Relaxed structures from a DFT study of CF adsorbed on Rh(111)

They can include metastable forms and reference structures, such as a clean host or a free molecule. Learned potentials proposed many of the starting structures, and made any amorphous part.

A slab (CFRh64), relaxed in rev-vdW-DF2 with the first 32 atoms held:
66
Lattice="10.7803 0 0 -5.3901 9.336 0 0 0 22.5" pbc="T T F"
Rh 0 1.556 6
Rh 2.695 1.556 6
Rh 5.39 1.556 6
Rh 8.085 1.556 6
Rh -1.347 3.89 6
Rh 1.347 3.89 6
Rh 4.043 3.89 6
Rh 6.738 3.89 6
Rh -2.695 6.224 6
Rh 0 6.224 6
Rh 2.695 6.224 6
Rh 5.39 6.224 6
Rh -4.043 8.558 6
Rh -1.348 8.558 6
Rh 1.348 8.558 6
Rh 4.043 8.558 6
Rh 1.347 0.778 8.2
Rh 4.043 0.778 8.2
Rh 6.738 0.778 8.2
Rh 9.433 0.778 8.2
Rh 0 3.112 8.2
Rh 2.695 3.112 8.2
Rh 5.39 3.112 8.2
Rh 8.085 3.112 8.2
Rh -1.347 5.446 8.2
Rh 1.347 5.446 8.2
Rh 4.043 5.446 8.2
Rh 6.738 5.446 8.2
Rh -2.695 7.78 8.2
Rh 0 7.78 8.2
Rh 2.695 7.78 8.2
Rh 5.39 7.78 8.2
Rh 2.694 0 10.362
Rh 10.773 0.001 10.362
Rh 1.343 2.34 10.362
Rh 4.037 2.337 10.369
Rh 6.734 2.334 10.365
Rh 9.426 2.338 10.365
Rh -2.698 4.671 10.365
Rh 0.005 4.673 10.369
Rh 2.684 4.674 10.363
Rh 5.383 4.672 10.364
Rh -1.345 7.009 10.364
Rh 1.341 7.006 10.366
Rh 4.032 7.008 10.363
Rh 6.733 7.005 10.369
Rh -0.005 9.33 10.364
Rh 2.694 9.329 10.369
Rh -0.008 1.561 12.529
Rh 2.687 1.562 12.53
Rh 5.387 1.561 12.537
Rh 8.075 1.562 12.536
Rh -1.358 3.896 12.536
Rh 1.341 3.854 12.53
Rh 4.037 3.893 12.537
Rh 6.73 3.894 12.53
Rh -2.701 6.224 12.537
Rh 5.385 6.228 12.537
Rh -4.052 8.562 12.53
Rh -1.395 8.586 12.53
Rh 4.071 8.581 12.53
Rh -0.049 6.209 12.616
Rh 2.737 6.2 12.618
Rh 1.336 8.608 12.616
C 1.345 7.004 13.769
F 1.343 7.006 15.1

A slab (CFRh64), relaxed in rev-vdW-DF2 with the first 32 atoms held:
66
Lattice="10.7803 0 0 -5.3901 9.336 0 0 0 22.5" pbc="T T F"
Rh 0 1.556 6
Rh 2.695 1.556 6
Rh 5.39 1.556 6
Rh 8.085 1.556 6
Rh -1.347 3.89 6
Rh 1.347 3.89 6
Rh 4.043 3.89 6
Rh 6.738 3.89 6
Rh -2.695 6.224 6
Rh 0 6.224 6
Rh 2.695 6.224 6
Rh 5.39 6.224 6
Rh -4.043 8.558 6
Rh -1.348 8.558 6
Rh 1.348 8.558 6
Rh 4.043 8.558 6
Rh 1.347 0.778 8.2
Rh 4.043 0.778 8.2
Rh 6.738 0.778 8.2
Rh 9.433 0.778 8.2
Rh 0 3.112 8.2
Rh 2.695 3.112 8.2
Rh 5.39 3.112 8.2
Rh 8.085 3.112 8.2
Rh -1.347 5.446 8.2
Rh 1.347 5.446 8.2
Rh 4.043 5.446 8.2
Rh 6.738 5.446 8.2
Rh -2.695 7.78 8.2
Rh 0 7.78 8.2
Rh 2.695 7.78 8.2
Rh 5.39 7.78 8.2
Rh 2.695 0.006 10.367
Rh 8.075 0.005 10.366
Rh 10.773 0.004 10.359
Rh 1.348 2.338 10.365
Rh 4.044 2.341 10.376
Rh 6.728 2.339 10.373
Rh 9.423 2.34 10.366
Rh -2.695 4.673 10.355
Rh -0.005 4.673 10.368
Rh 2.684 4.674 10.352
Rh 5.385 4.664 10.376
Rh -1.35 7.003 10.368
Rh 1.341 7.003 10.368
Rh 4.039 7 10.365
Rh 6.732 6.999 10.367
Rh -0.005 9.333 10.354
Rh 2.648 1.542 12.538
Rh 8.117 1.538 12.541
Rh -0.007 1.562 12.527
Rh -1.366 3.893 12.53
Rh 1.349 3.893 12.53
Rh -2.708 6.22 12.528
Rh -0.007 6.228 12.535
Rh 2.693 6.221 12.53
Rh 5.379 6.272 12.538
Rh -4.044 8.559 12.528
Rh -1.351 8.572 12.528
Rh 1.335 8.572 12.53
Rh 4.034 8.561 12.527
Rh 5.388 1.537 12.639
Rh 6.753 3.902 12.639
Rh 4.006 3.911 12.65
C 5.378 3.12 13.832
F 5.38 3.12 15.16
